Relaxed structures from a DFT study of P substituting for Al at the coincidence interface of Al-terminated θ-CuAl2(001) with two sheets of graphene

They can include metastable forms and reference structures, such as a clean host or a free molecule. Learned potentials proposed many of the starting structures, and made any amorphous part.

A slab (Al59C80Cu30P), relaxed in r2SCAN+rVV10 with the first 58 atoms held:
170
Lattice="5.9905 5.9905 0 -11.981 5.9905 0 0 0 29.23" pbc="T T F"
C -1.664 1.918 9.841
C -3.055 2.309 9.832
C 0.729 2.502 9.838
C -0.66 2.914 9.816
C -5.859 3.106 9.823
C -1.061 4.307 9.814
C -2.451 4.716 9.832
C -7.655 4.902 9.823
C 1.332 4.911 9.85
C -9.041 5.315 9.835
C -0.06 5.302 9.836
C -5.254 5.507 9.826
C 3.722 5.499 9.838
C 2.335 5.91 9.822
C -11.84 6.102 9.85
C -2.864 6.102 9.829
C -4.254 6.506 9.815
C -9.45 6.704 9.817
C -10.842 7.105 9.822
C 1.934 7.302 9.817
C -8.452 7.706 9.832
C 0.545 7.71 9.835
C -4.659 7.897 9.829
C -6.044 8.309 9.832
C -2.257 8.504 9.838
C -8.843 9.097 9.841
C -1.26 9.5 9.814
C -6.454 9.7 9.814
C -7.846 10.1 9.816
C -5.459 10.701 9.836
C 1.737 3.51 9.893
C -3.456 3.708 9.882
C -4.858 4.113 9.86
C -6.648 5.902 9.86
C 4.729 6.506 9.893
C -0.46 6.701 9.895
C -1.862 7.109 9.878
C -7.053 7.305 9.882
C -3.652 8.898 9.878
C -4.059 10.301 9.895
Cu -1.098 0.675 12.141
Cu 1.895 3.673 12.141
Cu -3.961 3.789 12.129
Cu -6.971 6.799 12.129
Cu -0.973 6.787 12.128
Cu -3.974 9.788 12.128
Al -3.086 1.701 13.387
Al -0.11 2.755 13.391
Al -7.935 4.728 13.38
Al -1.942 4.727 13.384
Al 3.975 4.66 13.391
Al -10.982 5.792 13.383
Al -4.933 5.828 13.38
Al 1.022 5.769 13.383
Al -9.06 7.675 13.387
Al -3.03 7.73 13.375
Al -6.034 8.819 13.384
Al -0.043 8.815 13.38
C 1.079 1.22 6.484
C -0.314 1.624 6.485
C 2.082 2.223 6.485
C -3.114 2.419 6.485
C -4.507 2.822 6.485
C -0.718 3.018 6.484
C -2.111 3.421 6.484
C 1.678 3.617 6.486
C 0.285 4.02 6.485
C -4.911 4.216 6.485
C 4.075 4.216 6.484
C -6.305 4.619 6.485
C 2.681 4.619 6.485
C -2.515 4.815 6.485
C -3.908 5.218 6.485
C 5.077 5.218 6.486
C -9.104 5.414 6.485
C -0.119 5.414 6.486
C -10.498 5.817 6.484
C -1.512 5.817 6.486
C -6.708 6.013 6.486
C 2.277 6.013 6.484
C -8.102 6.416 6.485
C 0.884 6.416 6.484
C -4.312 6.612 6.485
C 4.674 6.612 6.486
C -5.705 7.016 6.485
C 3.28 7.015 6.485
C -1.916 7.211 6.487
C -3.309 7.614 6.486
C -8.505 7.81 6.485
C 0.48 7.81 6.485
C -0.913 8.214 6.485
C -6.109 8.409 6.485
C -7.503 8.813 6.484
C -3.713 9.008 6.487
C -5.106 9.412 6.486
C -1.317 9.607 6.484
C -2.71 10.011 6.486
C -5.51 10.805 6.485
Cu -1.04 0.731 14.52
Cu 1.953 3.729 14.523
Cu -3.998 3.767 14.503
Cu -6.995 6.766 14.507
Cu -1.006 6.764 14.506
Cu -3.997 9.757 14.515
Al 1.017 1.685 15.721
Al -1.961 2.792 15.707
Al -6.05 4.719 15.693
Al -0.072 4.701 15.717
Al -9.044 5.808 15.715
Al -3.06 5.816 15.702
Al 2.918 5.784 15.727
Al -4.957 7.715 15.721
Al 1.041 7.698 15.701
Al -7.96 8.793 15.714
Al -1.956 8.812 15.714
Al -6.053 10.691 15.725
Cu -1.016 0.743 16.926
Cu 1.974 3.735 16.926
Cu -4.002 3.757 16.894
Cu -7.007 6.757 16.918
Cu -1.01 6.758 16.898
Cu -4.012 9.758 16.923
Al -3.033 1.717 18.087
Al -0.072 2.789 18.08
Al -7.96 4.71 18.074
Al -1.979 4.732 18.072
Al 4.003 4.714 18.111
Al -10.972 5.782 18.132
Al -4.964 5.796 18.072
Al 1.023 5.792 18.077
Al -9.047 7.694 18.1
Al -3.043 7.729 18.084
Al -6.035 8.784 18.106
Al -0.04 8.783 18.071
Cu -1.014 0.753 19.339
Cu -3.999 3.761 19.277
Cu 1.966 3.767 19.32
Cu -6.986 6.742 19.315
Cu -1.008 6.761 19.282
Cu -4.006 9.749 19.335
Al -1.946 2.817 20.445
Al -6.027 4.683 20.45
Al -3.066 5.835 20.435
Al 1.068 7.691 20.435
Al -7.966 8.783 20.446
Al 0.986 1.767 20.474
Al -0.089 4.731 20.459
Al -8.986 5.761 20.471
Al 2.958 5.787 20.508
Al -4.971 7.728 20.505
Al -1.947 8.811 20.452
Al -6.083 10.665 20.494
Cu -3.973 3.749 21.705
Cu -1.016 6.783 21.715
Cu -0.931 0.737 21.848
Cu 1.934 3.744 21.79
Cu -7.011 6.703 21.786
Cu -4.025 9.828 21.841
P -10.72 6.027 22.36
Al -3.03 1.694 22.721
Al -0.255 3.01 22.684
Al -7.735 4.52 22.682
Al -4.885 5.817 22.694
Al 1.064 5.876 22.695
Al -9.015 7.731 22.717
Al -3.082 7.723 22.719
Al -6.125 8.78 22.749
Al 4.008 4.637 22.755
Al -2.076 4.851 22.785
Al 0.088 8.684 22.785
